Relaxed structures: P63/mmc Re(0001) on F-43m CdS(110)

11 cells of Re(0001) on 3 of CdS(110), with [5-4-10] along [1-1-2]; the film is strained by +3.8% and −2.6% in the plane and −0.4% along its normal. The learned potential PET-MAD placed the film on the substrate, for up to three pairs of terminations. DFT then relaxed up to 6 Å on each side of the interface, with the rest of the substrate held and the rest of the film rigid, and the same atoms of each slab alone.

The interface (Cd33Re66S33), relaxed in r2SCAN+rVV10:
132
Lattice="4.1451 5.862 0 -8.2902 5.862 0 0 0 48" pbc="T T F"
S -2.065 1.59 6.977
S -6.21 7.452 6.977
S -2.065 7.452 6.977
Cd 0.007 0.443 7.625
Cd -4.138 6.305 7.625
Cd 0.007 6.305 7.625
Cd -2.067 2.965 9.074
Cd 2.078 2.965 9.074
Cd -2.067 8.827 9.074
S -4.14 4.418 9.243
S 0.005 4.418 9.243
S -4.14 10.28 9.243
S -2.069 1.511 11.214
S -6.214 7.373 11.214
S -2.069 7.373 11.214
Cd 0.003 0.048 11.308
Cd -4.142 5.91 11.308
Cd 0.003 5.91 11.308
Cd -2.072 2.931 13.318
Cd 2.072 2.931 13.318
S -4.145 4.396 13.318
S 0 4.397 13.318
Cd -2.072 8.793 13.318
S -4.145 10.258 13.318
Cd 0 0 15.391
S -2.073 1.466 15.391
Cd -4.145 5.862 15.391
Cd 0 5.862 15.391
S -6.218 7.327 15.391
S -2.073 7.328 15.391
Cd -2.072 2.931 17.463
Cd 2.072 2.931 17.463
S -4.145 4.396 17.463
S 0 4.397 17.463
Cd -2.072 8.793 17.463
S -4.145 10.258 17.463
Cd 0 0 19.536
S -2.073 1.466 19.536
Cd -4.145 5.862 19.536
Cd 0 5.862 19.536
S -6.218 7.327 19.536
S -2.073 7.328 19.536
Cd -2.072 2.931 21.609
Cd 2.072 2.931 21.609
S -4.145 4.396 21.609
S 0 4.397 21.609
Cd -2.072 8.793 21.609
S -4.145 10.258 21.609
Cd -4.166 5.93 23.609
Cd 0.018 5.967 23.572
S -2.043 1.506 23.707
Cd 4.103 5.814 23.7
S -6.273 7.306 23.696
S -2.089 7.361 23.701
S -4.132 4.385 25.605
S 0.009 4.479 25.571
S -4.217 10.166 25.727
Cd 1.952 2.863 25.794
Cd -2.022 2.958 25.786
Cd -2.081 8.804 25.774
Cd 0.253 5.713 27.749
Cd -4.591 5.346 27.82
Cd 3.168 5.458 27.761
S -6.625 7.627 28.218
S -1.382 2.925 28.326
S -1.942 8.135 28.287
Re -0.139 1.497 29.829
Re 2.172 3.249 30.026
Re -3.545 7.959 30.043
Re -2.858 2.647 30.122
Re -5.784 6.37 30.122
Re -0.884 6.871 30.071
Re -1.267 9.621 30.063
Re -0.568 4.263 30.154
Re -3.15 5.297 30.228
Re 1.737 5.799 30.155
Re -3.895 10.616 30.242
Re -6.854 7.62 32.137
Re -1.187 2.769 32.169
Re -3.824 3.845 32.247
Re 1.072 4.388 32.246
Re 3.36 6.016 32.22
Re -4.196 6.531 32.23
Re 0.671 7.042 32.247
Re -1.958 8.136 32.157
Re -4.591 9.171 32.244
Re -6.44 4.92 32.281
Re -1.552 5.465 32.27
Re -0.13 1.603 34.515
Re -2.765 2.674 34.501
Re 2.118 3.202 34.509
Re -0.521 4.26 34.508
Re -3.162 5.338 34.527
Re 1.74 5.876 34.515
Re -5.805 6.423 34.505
Re -0.895 6.951 34.523
Re -3.514 7.995 34.516
Re -1.281 9.6 34.529
Re -3.92 10.67 34.507
Re -1.189 2.802 36.677
Re -3.827 3.868 36.677
Re 1.072 4.4 36.677
Re -6.465 4.933 36.677
Re -1.566 5.466 36.677
Re 3.333 5.999 36.677
Re -4.204 6.532 36.677
Re 0.695 7.065 36.677
Re -6.841 7.598 36.677
Re -1.943 8.131 36.677
Re -4.58 9.197 36.677
Re -0.164 1.578 38.933
Re -2.802 2.643 38.933
Re 2.097 3.176 38.933
Re -0.541 4.242 38.933
Re -3.179 5.308 38.933
Re 1.72 5.841 38.933
Re -5.817 6.374 38.933
Re -0.918 6.907 38.933
Re -3.556 7.973 38.933
Re -1.295 9.571 38.933
Re -3.932 10.637 38.933
Re -1.194 2.798 41.04
Re -3.832 3.864 41.04
Re 1.067 4.397 41.04
Re -6.47 4.93 41.04
Re -1.571 5.463 41.04
Re 3.328 5.996 41.04
Re -4.209 6.528 41.04
Re 0.69 7.061 41.04
Re -6.847 7.594 41.04
Re -1.948 8.127 41.04
Re -4.586 9.193 41.04

The strained slab of P63/mmc Re(0001) alone (Re66), relaxed in r2SCAN+rVV10:
66
Lattice="4.1451 5.862 0 -8.2902 5.862 0 0 0 24" pbc="T T F"
Re -0.144 1.599 6.553
Re -2.781 2.664 6.553
Re 2.117 3.197 6.553
Re -0.521 4.263 6.553
Re -3.158 5.329 6.553
Re 1.74 5.862 6.553
Re -5.796 6.395 6.553
Re -0.897 6.928 6.553
Re -3.535 7.993 6.553
Re -1.274 9.592 6.553
Re -3.912 10.658 6.553
Re -1.175 2.824 8.642
Re -3.813 3.89 8.642
Re 1.086 4.423 8.642
Re -6.451 4.955 8.642
Re -1.552 5.488 8.642
Re 3.347 6.021 8.642
Re -4.19 6.554 8.642
Re 0.709 7.087 8.642
Re -6.828 7.62 8.642
Re -1.929 8.153 8.642
Re -4.567 9.219 8.642
Re -0.142 1.603 10.94
Re -2.78 2.669 10.94
Re 2.119 3.202 10.94
Re -0.519 4.268 10.94
Re -3.156 5.333 10.94
Re 1.742 5.867 10.94
Re -5.794 6.399 10.94
Re -0.896 6.932 10.94
Re -3.533 7.998 10.94
Re -1.272 9.597 10.94
Re -3.91 10.663 10.94
Re -1.187 2.804 13.099
Re -3.825 3.87 13.099
Re 1.074 4.403 13.099
Re -6.462 4.935 13.099
Re -1.564 5.468 13.099
Re 3.335 6.001 13.099
Re -4.201 6.534 13.099
Re 0.697 7.067 13.099
Re -6.839 7.6 13.099
Re -1.94 8.133 13.099
Re -4.578 9.199 13.099
Re -0.162 1.58 15.354
Re -2.8 2.646 15.354
Re 2.099 3.179 15.354
Re -0.539 4.244 15.354
Re -3.177 5.31 15.354
Re 1.722 5.843 15.354
Re -5.815 6.376 15.354
Re -0.916 6.909 15.354
Re -3.554 7.975 15.354
Re -1.293 9.574 15.354
Re -3.93 10.639 15.354
Re -1.192 2.8 17.462
Re -3.83 3.866 17.462
Re 1.069 4.399 17.462
Re -6.468 4.932 17.462
Re -1.569 5.465 17.462
Re 3.33 5.998 17.462
Re -4.207 6.53 17.462
Re 0.692 7.064 17.462
Re -6.845 7.596 17.462
Re -1.946 8.129 17.462
Re -4.584 9.195 17.462
